Relaxed structures from a DFT study of N on C's site next to interstitial N in SiC (P63mc); 4H polytype

They can include metastable forms, forms that only their symmetry keeps from distorting, and reference structures, such as a clean host or a free molecule. Many lattices were held, and may come from another functional. Learned potentials proposed many of the starting structures, and made any amorphous part.

A supercell with the defect (47 C, 2 N and 48 Si atoms), relaxed in r2SCAN:
97
Lattice="9.2337 5.3311 0 -9.2337 5.3311 0 0 5.3311 10.0772" pbc="T T T"
Si -6.179 5.308 0.005
Si 3.101 5.308 0.006
Si -4.66 7.951 0.01
Si -1.538 7.962 0.002
Si 1.582 7.951 0.01
Si 6.095 5.158 0.091
Si 0.061 10.488 0.089
C -1.54 2.634 1.814
C 1.534 2.657 1.885
C -6.159 5.315 1.898
C -3.081 5.33 1.883
C 0.002 5.33 1.884
C 3.079 5.315 1.898
C 6.115 5.286 1.944
C -4.634 7.977 1.903
C -1.54 7.987 1.894
C 1.555 7.977 1.903
C 4.621 7.989 1.886
C 0.04 10.616 1.943
Si 0.004 1.757 2.496
Si -4.614 4.436 2.518
Si -1.539 4.432 2.495
Si 1.536 4.435 2.519
Si -6.165 7.091 2.529
Si -3.085 7.101 2.522
Si 0.007 7.101 2.523
Si 3.088 7.091 2.529
Si 6.152 7.089 2.497
Si -1.539 9.764 2.529
Si 4.592 4.413 2.562
Si 1.564 9.744 2.562
C -1.538 4.437 4.392
C 1.538 4.444 4.412
C -6.161 7.103 4.422
C -3.078 7.113 4.41
C 0.002 7.113 4.41
C 3.084 7.103 4.423
C 6.159 7.116 4.397
C -4.629 9.765 4.444
C -1.538 9.804 4.395
C 1.552 9.766 4.445
C 4.619 9.776 4.412
C -0.002 12.447 4.397
Si -3.076 5.331 5.027
Si -0.002 5.33 5.027
Si -7.699 8.001 5.037
Si -1.539 8.041 4.985
Si 4.621 8.001 5.037
Si 7.695 8 5.034
Si -3.083 10.677 5.032
Si 0.005 10.677 5.032
Si 3.07 5.331 5.055
Si -4.62 7.991 5.051
Si 1.543 7.991 5.051
Si 3.086 10.662 5.055
C -1.539 8.107 6.824
C -0.022 5.345 6.922
C -4.615 8.001 6.939
C 1.535 8 6.938
C 4.617 8.013 6.924
C -6.173 10.673 6.941
C -3.089 10.698 6.917
C 0.01 10.699 6.917
C 3.093 10.672 6.941
C 6.175 10.677 6.922
C -1.54 13.342 6.929
C 1.538 13.344 6.924
Si -1.54 6.349 7.397
Si -3.086 8.928 7.532
Si 0.005 8.928 7.532
Si 1.508 6.223 7.571
Si -6.158 8.892 7.562
Si 3.078 8.891 7.562
Si 6.159 8.896 7.571
Si -4.634 11.57 7.557
Si -1.54 11.569 7.553
Si 1.554 11.571 7.557
Si 4.645 11.555 7.571
Si -0.006 14.226 7.571
N -1.539 6.803 9.023
C -3.115 8.978 9.433
C 0.035 8.978 9.432
C -1.54 11.547 9.449
C 1.474 6.194 9.47
C 6.106 8.78 9.467
C -6.146 8.868 9.457
C 3.067 8.867 9.457
C -4.666 11.542 9.452
C 1.588 11.543 9.452
C 4.679 11.525 9.471
C 0.05 14.111 9.467
N 7.694 10.924 9.739
Si -1.54 8.203 10.004
Si -4.589 7.996 10.073
Si 1.511 7.995 10.073
Si -3.109 10.706 10.071
Si 0.031 10.706 10.071

A supercell with the defect (47 C, 2 N and 48 Si atoms), relaxed in HSE06:
97
Lattice="9.2337 5.3311 0 -9.2337 5.3311 0 0 5.3311 10.0772" pbc="T T T"
Si -6.18 5.309 0.005
Si 3.101 5.308 0.005
Si -4.661 7.951 0.01
Si -1.539 7.963 0.002
Si 1.582 7.951 0.01
Si 6.096 5.158 0.09
Si 0.059 10.488 0.089
C -1.539 2.634 1.814
C 1.534 2.658 1.886
C -6.159 5.315 1.898
C -3.081 5.33 1.884
C 0.002 5.33 1.884
C 3.08 5.315 1.898
C 6.115 5.286 1.944
C -4.634 7.977 1.903
C -1.54 7.987 1.895
C 1.555 7.977 1.903
C 4.621 7.989 1.886
C 0.039 10.617 1.944
Si 0.004 1.758 2.497
Si -4.614 4.436 2.518
Si -1.539 4.431 2.495
Si 1.536 4.435 2.518
Si -6.166 7.091 2.529
Si -3.084 7.101 2.522
Si 0.007 7.101 2.523
Si 3.088 7.091 2.529
Si 6.153 7.089 2.497
Si -1.539 9.765 2.529
Si 4.592 4.413 2.562
Si 1.564 9.744 2.562
C -1.538 4.437 4.392
C 1.538 4.444 4.412
C -6.161 7.103 4.422
C -3.078 7.113 4.411
C 0.001 7.112 4.411
C 3.084 7.103 4.422
C 6.159 7.116 4.398
C -4.629 9.765 4.444
C -1.538 9.804 4.396
C 1.552 9.765 4.445
C 4.619 9.776 4.412
C -0.002 12.447 4.397
Si -3.075 5.331 5.026
Si -0.003 5.33 5.026
Si -7.699 8.001 5.037
Si -1.539 8.041 4.984
Si 4.621 8.001 5.037
Si 7.695 8 5.034
Si -3.083 10.676 5.031
Si 0.005 10.677 5.032
Si 3.07 5.331 5.055
Si -4.621 7.99 5.051
Si 1.543 7.99 5.051
Si 3.086 10.662 5.055
C -1.539 8.107 6.825
C -0.021 5.345 6.922
C -4.615 8.001 6.939
C 1.536 8 6.939
C 4.617 8.014 6.924
C -6.173 10.673 6.941
C -3.089 10.698 6.917
C 0.01 10.699 6.918
C 3.093 10.673 6.941
C 6.175 10.677 6.922
C -1.54 13.342 6.929
C 1.537 13.345 6.924
Si -1.54 6.35 7.399
Si -3.086 8.928 7.533
Si 0.006 8.928 7.532
Si 1.509 6.223 7.571
Si -6.158 8.892 7.562
Si 3.078 8.892 7.562
Si 6.159 8.896 7.571
Si -4.634 11.57 7.557
Si -1.54 11.568 7.553
Si 1.553 11.571 7.557
Si 4.644 11.555 7.571
Si -0.006 14.226 7.571
N -1.539 6.8 9.027
C -3.115 8.978 9.433
C 0.036 8.978 9.432
C -1.54 11.546 9.449
C 1.473 6.194 9.47
C 6.106 8.78 9.467
C -6.146 8.868 9.457
C 3.067 8.867 9.457
C -4.667 11.542 9.452
C 1.588 11.543 9.452
C 4.68 11.525 9.471
C 0.049 14.11 9.467
N 7.694 10.929 9.736
Si -1.54 8.203 10.002
Si -4.589 7.995 10.073
Si 1.511 7.995 10.072
Si -3.109 10.706 10.07
Si 0.031 10.707 10.07

A supercell with the defect (47 C, 2 N and 48 Si atoms), relaxed in PBEsol:
97
Lattice="9.2337 5.3311 0 -9.2337 5.3311 0 0 5.3311 10.0772" pbc="T T T"
Si -6.181 5.307 0.005
Si 3.103 5.307 0.005
Si -4.664 7.948 0.012
Si 1.586 7.948 0.012
Si -1.538 7.963 0.002
Si 6.089 5.153 0.088
Si 0.067 10.483 0.086
C -1.54 2.633 1.817
C 1.534 2.658 1.885
C -6.159 5.315 1.898
C -3.081 5.33 1.884
C 0.002 5.33 1.884
C 3.08 5.315 1.898
C 6.116 5.289 1.942
C -4.634 7.977 1.904
C -1.54 7.988 1.895
C 1.555 7.977 1.904
C 4.62 7.99 1.886
C 0.039 10.619 1.942
Si 0.004 1.758 2.497
Si -4.614 4.436 2.518
Si -1.539 4.431 2.496
Si 1.536 4.436 2.519
Si -6.166 7.091 2.53
Si -3.084 7.102 2.523
Si 0.007 7.101 2.523
Si 3.089 7.091 2.53
Si 6.152 7.09 2.498
Si -1.539 9.766 2.526
Si 4.592 4.413 2.563
Si 1.564 9.744 2.563
C -1.538 4.437 4.392
C 1.539 4.445 4.412
C -6.161 7.103 4.423
C -3.077 7.113 4.411
C 0.002 7.113 4.411
C 3.085 7.104 4.423
C 6.159 7.117 4.397
C -4.628 9.765 4.445
C -1.538 9.807 4.394
C 1.552 9.766 4.446
C 4.619 9.776 4.412
C -0.002 12.448 4.397
Si -3.075 5.331 5.027
Si -0.002 5.33 5.027
Si -7.699 8.002 5.038
Si -1.538 8.043 4.982
Si 4.621 8.002 5.038
Si 7.695 8 5.036
Si -3.083 10.677 5.032
Si 0.005 10.678 5.032
Si 3.07 5.332 5.056
Si -4.62 7.99 5.052
Si 1.543 7.99 5.052
Si 3.086 10.662 5.056
C -1.539 8.111 6.824
C -0.022 5.344 6.922
C -4.615 8.001 6.94
C 1.536 8 6.939
C 4.617 8.015 6.924
C -6.173 10.674 6.942
C -3.09 10.699 6.918
C 0.01 10.7 6.918
C 3.093 10.673 6.942
C 6.175 10.677 6.922
C -1.54 13.342 6.929
C 1.537 13.346 6.924
Si -1.54 6.349 7.394
Si -3.085 8.928 7.534
Si 0.005 8.928 7.533
Si 1.508 6.224 7.57
Si -6.159 8.893 7.562
Si 3.078 8.892 7.562
Si 6.159 8.897 7.572
Si -4.634 11.572 7.557
Si -1.541 11.569 7.554
Si 1.554 11.572 7.557
Si 4.644 11.556 7.57
Si -0.007 14.227 7.572
N -1.54 6.804 9.03
C -3.117 8.98 9.433
C 0.038 8.98 9.433
C -1.54 11.545 9.449
C 1.473 6.195 9.469
C 6.104 8.774 9.466
C -6.146 8.867 9.457
C 3.066 8.867 9.457
C -4.67 11.541 9.451
C 1.591 11.541 9.452
C 4.68 11.525 9.47
C 0.052 14.103 9.467
N 7.694 10.909 9.706
Si -1.54 8.211 10.012
Si -4.589 7.995 10.072
Si 1.511 7.995 10.072
Si -3.111 10.71 10.071
Si 0.033 10.71 10.071

A supercell with the defect (47 C, 2 N and 48 Si atoms), relaxed in RPBE:
97
Lattice="9.2337 5.3311 0 -9.2337 5.3311 0 0 5.3311 10.0772" pbc="T T T"
Si -6.181 5.307 0.005
Si 3.103 5.307 0.005
Si -4.664 7.948 0.012
Si 1.586 7.948 0.012
Si -1.538 7.962 0.002
Si 6.087 5.152 0.088
Si 0.069 10.483 0.087
C -1.54 2.634 1.818
C 1.534 2.658 1.885
C -6.159 5.316 1.898
C -3.081 5.33 1.884
C 0.002 5.33 1.885
C 3.08 5.315 1.898
C 6.115 5.29 1.943
C -4.634 7.977 1.904
C -1.54 7.988 1.895
C 1.555 7.977 1.904
C 4.62 7.99 1.886
C 0.039 10.62 1.942
Si 0.004 1.759 2.498
Si -4.614 4.436 2.518
Si -1.539 4.431 2.497
Si 1.536 4.436 2.519
Si -6.166 7.091 2.53
Si -3.084 7.102 2.523
Si 0.007 7.102 2.523
Si 3.089 7.091 2.53
Si 6.152 7.091 2.499
Si -1.539 9.767 2.526
Si 4.592 4.413 2.563
Si 1.565 9.744 2.563
C -1.538 4.438 4.392
C 1.539 4.445 4.412
C -6.161 7.103 4.423
C -3.078 7.113 4.411
C 0.002 7.113 4.411
C 3.085 7.104 4.423
C 6.159 7.117 4.398
C -4.628 9.766 4.445
C -1.538 9.807 4.394
C 1.552 9.766 4.446
C 4.619 9.776 4.411
C -0.002 12.448 4.397
Si -3.076 5.331 5.026
Si -0.002 5.33 5.027
Si -7.698 8.002 5.038
Si -1.538 8.042 4.981
Si 4.621 8.002 5.038
Si 7.695 8.001 5.035
Si -3.083 10.677 5.032
Si 0.005 10.678 5.032
Si 3.07 5.332 5.055
Si -4.62 7.99 5.052
Si 1.543 7.991 5.052
Si 3.086 10.662 5.056
C -1.539 8.111 6.822
C -0.021 5.344 6.922
C -4.615 8.001 6.94
C 1.536 8 6.94
C 4.617 8.014 6.924
C -6.173 10.673 6.942
C -3.09 10.699 6.918
C 0.01 10.7 6.918
C 3.093 10.673 6.942
C 6.174 10.676 6.922
C -1.54 13.343 6.929
C 1.537 13.346 6.924
Si -1.54 6.349 7.393
Si -3.085 8.928 7.534
Si 0.005 8.928 7.533
Si 1.508 6.224 7.57
Si -6.159 8.892 7.562
Si 3.078 8.892 7.562
Si 6.159 8.896 7.571
Si -4.634 11.571 7.557
Si -1.54 11.569 7.554
Si 1.554 11.572 7.557
Si 4.644 11.555 7.57
Si -0.006 14.227 7.572
N -1.54 6.807 9.029
C -3.118 8.98 9.433
C 0.038 8.979 9.433
C -1.54 11.545 9.449
C 1.474 6.195 9.469
C 6.103 8.773 9.466
C -6.145 8.867 9.457
C 3.066 8.866 9.457
C -4.67 11.54 9.451
C 1.591 11.541 9.451
C 4.679 11.525 9.47
C 0.052 14.103 9.466
N 7.694 10.903 9.709
Si -1.54 8.212 10.014
Si -4.589 7.995 10.073
Si 1.511 7.994 10.072
Si -3.111 10.709 10.071
Si 0.033 10.71 10.071
